Relaxed structures: P63mc GaN(10-10) on Fm-3m RbI(110)

7 cells of GaN(10-10) on 3 of RbI(110), with [0001] along [1-10]; the film is strained by −0.2% and −1.5% in the plane and +0.6% along its normal. The learned potential PET-MAD placed the film on the substrate, for up to three pairs of terminations. DFT then relaxed up to 6 Å on each side of the interface, with the rest of the substrate held and the rest of the film rigid, and the same atoms of each slab alone.

The interface (98 Ga, 21 I, 98 N and 21 Rb atoms), relaxed in r2SCAN+rVV10:
238
Lattice="5.1726 0 0 0 21.9455 0 0 0 50.4" pbc="T T F"
I 0.001 3.662 7.382
I 0.001 10.977 7.382
I 0.001 18.292 7.382
Rb 0.002 0 7.458
Rb 0.002 7.315 7.458
Rb 0.002 14.63 7.458
I 2.585 0.004 9.898
Rb 2.589 3.661 9.908
I 2.585 7.319 9.898
Rb 2.589 10.976 9.908
I 2.585 14.634 9.898
Rb 2.589 18.291 9.908
Rb 0 0 12.529
I 0 3.658 12.529
Rb 0 7.315 12.529
I 0 10.973 12.529
Rb 0 14.63 12.529
I 0 18.288 12.529
I 2.586 0 15.115
Rb 2.586 3.658 15.115
I 2.586 7.315 15.115
Rb 2.586 10.973 15.115
I 2.586 14.63 15.115
Rb 2.586 18.288 15.115
Rb 0 0 17.702
I 0 3.658 17.702
Rb 0 7.315 17.702
I 0 10.973 17.702
Rb 0 14.63 17.702
I 0 18.288 17.702
Rb 2.367 3.635 20.3
I 2.841 7.294 20.349
Rb 2.36 10.964 20.338
I 2.77 14.63 20.28
Rb 2.389 18.289 20.319
I 2.79 21.937 20.267
Rb 0.527 14.625 22.949
I 4.701 18.304 22.95
Rb 0.654 0.091 23.004
I 4.569 3.504 22.999
I 4.641 11.087 22.981
Rb 0.705 7.2 23.104
N 1.876 2.424 25.475
N 1.855 5.594 25.46
N 1.859 8.686 25.462
N 1.893 11.85 25.497
N 1.875 14.974 25.472
N 1.91 18.113 25.522
Ga 3.739 18.122 25.546
N 1.875 21.259 25.479
Ga 3.707 2.48 25.575
Ga 3.724 11.813 25.551
Ga 3.654 5.543 25.749
Ga 3.652 8.734 25.773
Ga 3.658 14.984 25.818
Ga 3.662 21.238 25.808
Ga 1.248 3.992 26.299
Ga 1.255 10.291 26.305
Ga 1.273 13.388 26.347
Ga 1.272 16.568 26.334
Ga 1.269 19.661 26.328
Ga 1.273 0.891 26.363
N 4.492 0.898 26.358
N 4.481 4.006 26.444
Ga 1.264 7.138 26.388
N 4.484 7.136 26.376
N 4.487 10.276 26.433
N 4.495 13.388 26.367
N 4.499 16.559 26.396
N 4.498 19.675 26.413
N 1.885 0.873 28.248
N 1.877 4.01 28.226
N 1.88 10.27 28.231
N 1.886 13.413 28.244
N 1.887 16.541 28.244
N 1.886 19.689 28.243
Ga 3.821 0.886 28.268
Ga 3.811 3.995 28.285
N 1.882 7.141 28.256
Ga 3.817 7.139 28.297
Ga 3.814 10.29 28.28
Ga 3.821 13.395 28.267
Ga 3.822 16.561 28.272
Ga 3.82 19.667 28.276
Ga 1.258 2.445 29.163
N 4.481 2.437 29.184
Ga 1.253 5.561 29.169
N 4.476 5.572 29.181
Ga 1.253 8.721 29.17
N 4.476 8.709 29.179
Ga 1.261 11.841 29.16
N 4.483 11.844 29.184
Ga 1.255 14.98 29.166
N 4.476 14.975 29.168
Ga 1.263 18.115 29.159
N 4.486 18.114 29.186
Ga 1.255 21.245 29.167
N 4.476 21.256 29.169
N 1.885 2.44 31.007
Ga 3.833 2.437 31.013
N 1.885 5.575 31.007
Ga 3.833 5.572 31.013
N 1.885 8.71 31.007
Ga 3.833 8.707 31.013
N 1.885 11.846 31.007
Ga 3.833 11.843 31.013
N 1.885 14.981 31.007
Ga 3.833 14.978 31.013
N 1.885 18.116 31.007
Ga 3.833 18.113 31.013
Ga 3.833 21.248 31.013
N 1.885 21.251 31.007
Ga 1.247 0.872 31.947
Ga 1.247 4.007 31.947
Ga 1.247 7.142 31.947
Ga 1.247 10.277 31.947
Ga 1.247 13.412 31.947
Ga 1.247 16.548 31.947
Ga 1.247 19.683 31.947
N 4.472 0.871 31.952
N 4.472 4.006 31.952
N 4.472 7.141 31.952
N 4.472 10.276 31.952
N 4.472 13.411 31.952
N 4.472 16.546 31.952
N 4.472 19.681 31.952
N 1.885 0.873 33.781
Ga 3.833 0.87 33.786
N 1.885 4.008 33.781
Ga 3.833 4.005 33.786
N 1.885 7.143 33.781
Ga 3.833 7.14 33.786
N 1.885 10.278 33.781
Ga 3.833 10.275 33.786
N 1.885 13.413 33.781
Ga 3.833 13.41 33.786
N 1.885 16.548 33.781
Ga 3.833 16.545 33.786
N 1.885 19.683 33.781
Ga 3.833 19.68 33.786
Ga 1.247 2.44 34.72
N 4.472 2.438 34.725
Ga 1.247 5.575 34.72
N 4.472 5.574 34.725
Ga 1.247 8.71 34.72
N 4.472 8.709 34.725
Ga 1.247 11.845 34.72
N 4.472 11.844 34.725
Ga 1.247 14.98 34.72
N 4.472 14.979 34.725
Ga 1.247 18.115 34.72
N 4.472 18.114 34.725
N 4.472 21.249 34.725
Ga 1.247 21.25 34.72
N 1.885 2.44 36.554
Ga 3.833 2.437 36.559
N 1.885 5.575 36.554
Ga 3.833 5.572 36.559
N 1.885 8.71 36.554
Ga 3.833 8.707 36.559
N 1.885 11.846 36.554
Ga 3.833 11.843 36.559
N 1.885 14.981 36.554
Ga 3.833 14.978 36.559
N 1.885 18.116 36.554
Ga 3.833 18.113 36.559
Ga 3.833 21.248 36.559
N 1.885 21.251 36.554
Ga 1.247 0.872 37.493
N 4.472 0.871 37.498
Ga 1.247 4.007 37.493
N 4.472 4.006 37.498
Ga 1.247 7.142 37.493
N 4.472 7.141 37.498
Ga 1.247 10.277 37.493
N 4.472 10.276 37.498
Ga 1.247 13.412 37.493
N 4.472 13.411 37.498
Ga 1.247 16.548 37.493
N 4.472 16.546 37.498
Ga 1.247 19.683 37.493
N 4.472 19.681 37.498
N 1.896 0.87 39.326
Ga 3.848 0.87 39.342
N 1.896 4.005 39.326
Ga 3.848 4.005 39.342
N 1.896 7.14 39.326
Ga 3.848 7.14 39.342
N 1.896 10.275 39.326
Ga 3.848 10.275 39.342
N 1.896 13.411 39.326
Ga 3.848 13.41 39.342
N 1.896 16.546 39.326
Ga 3.848 16.545 39.342
N 1.896 19.681 39.326
Ga 3.848 19.68 39.342
Ga 1.228 2.438 40.21
Ga 1.228 5.573 40.21
Ga 1.228 8.709 40.21
Ga 1.228 11.844 40.21
Ga 1.228 14.979 40.21
Ga 1.228 18.114 40.21
Ga 1.228 21.249 40.21
N 4.467 2.437 40.272
N 4.467 5.572 40.272
N 4.467 8.707 40.272
N 4.467 11.843 40.272
N 4.467 14.978 40.272
N 4.467 18.113 40.272
N 4.467 21.248 40.272
N 1.909 2.438 42.102
N 1.909 5.573 42.102
N 1.909 8.708 42.102
N 1.909 11.843 42.102
N 1.909 14.978 42.102
N 1.909 18.113 42.102
N 1.909 21.248 42.102
Ga 3.848 2.437 42.187
Ga 3.848 5.572 42.187
Ga 3.848 8.707 42.187
Ga 3.848 11.842 42.187
Ga 3.848 14.977 42.187
Ga 3.848 18.113 42.187
Ga 3.848 21.248 42.187
Ga 1.078 0.87 42.744
Ga 1.078 4.005 42.744
Ga 1.078 7.141 42.744
Ga 1.078 10.275 42.744
Ga 1.078 13.411 42.744
Ga 1.078 16.546 42.744
Ga 1.078 19.681 42.744
N 4.466 0.869 43.024
N 4.466 4.004 43.024
N 4.466 7.139 43.024
N 4.466 10.274 43.024
N 4.466 13.409 43.024
N 4.466 16.544 43.024
N 4.466 19.679 43.024

The strained slab of P63mc GaN(10-10) alone (98 Ga and 98 N atoms), relaxed in r2SCAN+rVV10:
196
Lattice="5.1726 0 0 0 21.9455 0 0 0 30.72" pbc="T T F"
N 1.884 2.44 6.593
N 1.884 5.575 6.593
N 1.884 8.71 6.593
N 1.884 11.845 6.593
N 1.884 14.98 6.593
N 1.884 18.115 6.593
N 1.884 21.25 6.593
Ga 3.671 2.439 6.855
Ga 3.671 5.574 6.855
Ga 3.671 8.709 6.855
Ga 3.671 11.844 6.855
Ga 3.671 14.98 6.855
Ga 3.671 18.115 6.855
Ga 3.671 21.25 6.855
Ga 1.266 0.872 7.419
Ga 1.266 4.007 7.419
Ga 1.266 7.142 7.419
Ga 1.266 10.277 7.419
Ga 1.266 13.412 7.419
Ga 1.266 16.547 7.419
Ga 1.266 19.683 7.419
N 4.499 0.872 7.509
N 4.499 4.007 7.509
N 4.499 7.142 7.509
N 4.499 10.277 7.509
N 4.499 13.412 7.509
N 4.499 16.547 7.509
N 4.499 19.682 7.509
N 1.884 0.872 9.345
N 1.884 4.007 9.345
N 1.884 7.142 9.345
N 1.884 10.277 9.345
N 1.884 13.412 9.345
N 1.884 16.548 9.345
N 1.884 19.683 9.345
Ga 3.817 0.872 9.396
Ga 3.817 4.007 9.396
Ga 3.817 7.142 9.396
Ga 3.817 10.277 9.396
Ga 3.817 13.412 9.396
Ga 3.817 16.547 9.396
Ga 3.817 19.682 9.396
Ga 1.262 2.44 10.268
N 4.482 2.439 10.288
Ga 1.262 5.575 10.268
N 4.482 5.574 10.288
Ga 1.262 8.71 10.268
N 4.482 8.709 10.288
Ga 1.262 11.845 10.268
N 4.482 11.844 10.288
Ga 1.262 14.98 10.268
N 4.482 14.979 10.288
Ga 1.262 18.115 10.268
N 4.482 18.115 10.288
N 4.482 21.25 10.288
Ga 1.262 21.25 10.268
N 1.887 2.442 12.115
Ga 3.834 2.438 12.121
N 1.887 5.577 12.115
Ga 3.834 5.574 12.121
N 1.887 8.712 12.115
Ga 3.834 8.709 12.121
N 1.887 11.847 12.115
Ga 3.834 11.844 12.121
N 1.887 14.982 12.115
Ga 3.834 14.979 12.121
N 1.887 18.117 12.115
Ga 3.834 18.114 12.121
Ga 3.834 21.249 12.121
N 1.887 21.252 12.115
Ga 1.248 0.873 13.055
N 4.474 0.872 13.06
Ga 1.248 4.008 13.055
N 4.474 4.007 13.06
Ga 1.248 7.144 13.055
N 4.474 7.142 13.06
Ga 1.248 10.279 13.055
N 4.474 10.277 13.06
Ga 1.248 13.414 13.055
N 4.474 13.412 13.06
Ga 1.248 16.549 13.055
N 4.474 16.547 13.06
Ga 1.248 19.684 13.055
N 4.474 19.683 13.06
N 1.887 0.874 14.889
Ga 3.834 0.871 14.894
N 1.887 4.009 14.889
Ga 3.834 4.006 14.894
N 1.887 7.144 14.889
Ga 3.834 7.141 14.894
N 1.887 10.279 14.889
Ga 3.834 10.276 14.894
N 1.887 13.414 14.889
Ga 3.834 13.411 14.894
N 1.887 16.549 14.889
Ga 3.834 16.546 14.894
N 1.887 19.684 14.889
Ga 3.834 19.681 14.894
Ga 1.248 2.441 15.828
N 4.474 2.44 15.833
Ga 1.248 5.576 15.828
N 4.474 5.575 15.833
Ga 1.248 8.711 15.828
N 4.474 8.71 15.833
Ga 1.248 11.846 15.828
N 4.474 11.845 15.833
Ga 1.248 14.981 15.828
N 4.474 14.98 15.833
Ga 1.248 18.116 15.828
N 4.474 18.115 15.833
N 4.474 21.25 15.833
Ga 1.248 21.251 15.828
N 1.887 2.442 17.662
Ga 3.834 2.438 17.667
N 1.887 5.577 17.662
Ga 3.834 5.574 17.667
N 1.887 8.712 17.662
Ga 3.834 8.709 17.667
N 1.887 11.847 17.662
Ga 3.834 11.844 17.667
N 1.887 14.982 17.662
Ga 3.834 14.979 17.667
N 1.887 18.117 17.662
Ga 3.834 18.114 17.667
Ga 3.834 21.249 17.667
N 1.887 21.252 17.662
Ga 1.248 0.873 18.601
N 4.474 0.872 18.606
Ga 1.248 4.008 18.601
N 4.474 4.007 18.606
Ga 1.248 7.144 18.601
N 4.474 7.142 18.606
Ga 1.248 10.279 18.601
N 4.474 10.277 18.606
Ga 1.248 13.414 18.601
N 4.474 13.412 18.606
Ga 1.248 16.549 18.601
N 4.474 16.547 18.606
Ga 1.248 19.684 18.601
N 4.474 19.683 18.606
N 1.898 0.872 20.433
N 1.898 4.006 20.433
N 1.898 7.142 20.433
N 1.898 10.277 20.433
N 1.898 13.412 20.433
N 1.898 16.547 20.433
N 1.898 19.682 20.433
Ga 3.849 0.871 20.45
Ga 3.849 4.006 20.45
Ga 3.849 7.141 20.45
Ga 3.849 10.276 20.45
Ga 3.849 13.411 20.45
Ga 3.849 16.547 20.45
Ga 3.849 19.682 20.45
Ga 1.23 2.44 21.318
Ga 1.23 5.575 21.318
Ga 1.23 8.71 21.318
Ga 1.23 11.845 21.318
Ga 1.23 14.98 21.318
Ga 1.23 18.115 21.318
Ga 1.23 21.25 21.318
N 4.469 2.438 21.379
N 4.469 5.574 21.379
N 4.469 8.709 21.379
N 4.469 11.844 21.379
N 4.469 14.979 21.379
N 4.469 18.114 21.379
N 4.469 21.249 21.379
N 1.911 2.439 23.21
N 1.911 5.574 23.21
N 1.911 8.709 23.21
N 1.911 11.844 23.21
N 1.911 14.979 23.21
N 1.911 18.114 23.21
N 1.911 21.249 23.21
Ga 3.849 2.438 23.295
Ga 3.849 5.574 23.295
Ga 3.849 8.709 23.295
Ga 3.849 11.844 23.295
Ga 3.849 14.979 23.295
Ga 3.849 18.114 23.295
Ga 3.849 21.249 23.295
Ga 1.08 0.872 23.852
Ga 1.08 4.007 23.852
Ga 1.08 7.142 23.852
Ga 1.08 10.277 23.852
Ga 1.08 13.412 23.852
Ga 1.08 16.547 23.852
Ga 1.08 19.682 23.852
N 4.467 0.87 24.132
N 4.467 4.005 24.132
N 4.467 7.14 24.132
N 4.467 10.275 24.132
N 4.467 13.41 24.132
N 4.467 16.545 24.132
N 4.467 19.68 24.132
